Relaxed structures from a DFT study of interstitial Ti inside the layer in free-standing monolayer 2H-WS2

They can include metastable forms and reference structures, such as a clean host or a free molecule. Learned potentials proposed many of the starting structures, and made any amorphous part.

A slab (S72TiW36, charge -2), relaxed in rev-vdW-DF2:
109
Lattice="19.0394 0 0 -9.5197 16.4886 0 0 0 19" pbc="T T F"
S -0.002 2.167 7.69
S -7.644 15.404 7.69
S 7.647 15.407 7.692
S 3.153 1.821 7.939
S 6.342 1.834 7.9
S 9.519 1.834 7.897
S 12.696 1.834 7.9
S 15.884 1.822 7.939
S -1.605 4.633 7.9
S 1.604 4.632 7.899
S 4.759 4.575 7.9
S 7.933 4.58 7.9
S 11.106 4.58 7.9
S 14.279 4.576 7.9
S -3.174 7.344 7.888
S 0 7.349 7.885
S 3.174 7.344 7.888
S 6.348 7.327 7.897
S 9.52 7.328 7.9
S 12.691 7.327 7.897
S -4.747 10.068 7.888
S -1.581 10.079 7.885
S 1.582 10.08 7.885
S 4.747 10.068 7.888
S 7.937 10.078 7.9
S 11.103 10.078 7.9
S -6.31 12.783 7.9
S -3.155 12.814 7.885
S 0 12.819 7.885
S 3.156 12.815 7.885
S 6.312 12.784 7.9
S 9.52 12.845 7.939
S -4.706 15.562 7.899
S -1.573 15.566 7.888
S 1.573 15.566 7.888
S 4.707 15.563 7.9
W 0.003 0.002 8.4
W 4.755 2.745 9.478
W 7.932 2.747 9.473
W 11.106 2.747 9.473
W 14.283 2.746 9.478
W -1.557 2.814 9.484
W 1.554 2.814 9.484
W -3.183 5.527 9.47
W 0 5.538 9.472
W 3.182 5.527 9.47
W 6.345 5.496 9.473
W 9.519 5.496 9.473
W 12.694 5.496 9.473
W -4.757 8.246 9.468
W 4.757 8.246 9.468
W 7.932 8.245 9.473
W 11.107 8.245 9.473
W -1.584 8.259 9.466
W 1.584 8.259 9.466
W -6.324 10.969 9.47
W -3.16 10.987 9.466
W 0 10.993 9.464
W 3.16 10.988 9.466
W 6.325 10.97 9.47
W 9.52 10.997 9.478
W -7.862 13.733 9.484
W -4.724 13.72 9.472
W -1.575 13.732 9.466
W 1.576 13.732 9.466
W 4.725 13.72 9.472
W 7.863 13.735 9.484
W -6.306 16.428 9.484
W 6.307 16.431 9.484
W -3.143 16.481 9.47
W 0 16.485 9.468
W 3.143 16.482 9.47
Ti 0.003 0.002 10.671
S 3.151 1.819 11.026
S 6.346 1.83 11.048
S 9.519 1.83 11.045
S 12.693 1.83 11.048
S 15.886 1.821 11.027
S -1.608 4.645 11.047
S 1.608 4.644 11.047
S 4.758 4.581 11.048
S 7.932 4.58 11.046
S 11.106 4.58 11.046
S 14.281 4.582 11.048
S -3.173 7.348 11.046
S 3.173 7.347 11.046
S 6.344 7.329 11.045
S 9.52 7.329 11.046
S 12.695 7.329 11.045
S 0 7.355 11.049
S -4.743 10.067 11.046
S -1.58 10.08 11.045
S 1.581 10.08 11.045
S 4.744 10.068 11.046
S 7.931 10.077 11.048
S 11.108 10.077 11.048
S -6.301 12.773 11.047
S -3.15 12.811 11.049
S 0 12.818 11.045
S 3.151 12.812 11.049
S 6.303 12.775 11.047
S 9.52 12.847 11.027
S -4.694 15.559 11.047
S -1.571 15.563 11.046
S 1.571 15.563 11.046
S 4.695 15.56 11.047
S -0.001 2.213 11.31
S -7.605 15.381 11.309
S 7.607 15.384 11.308
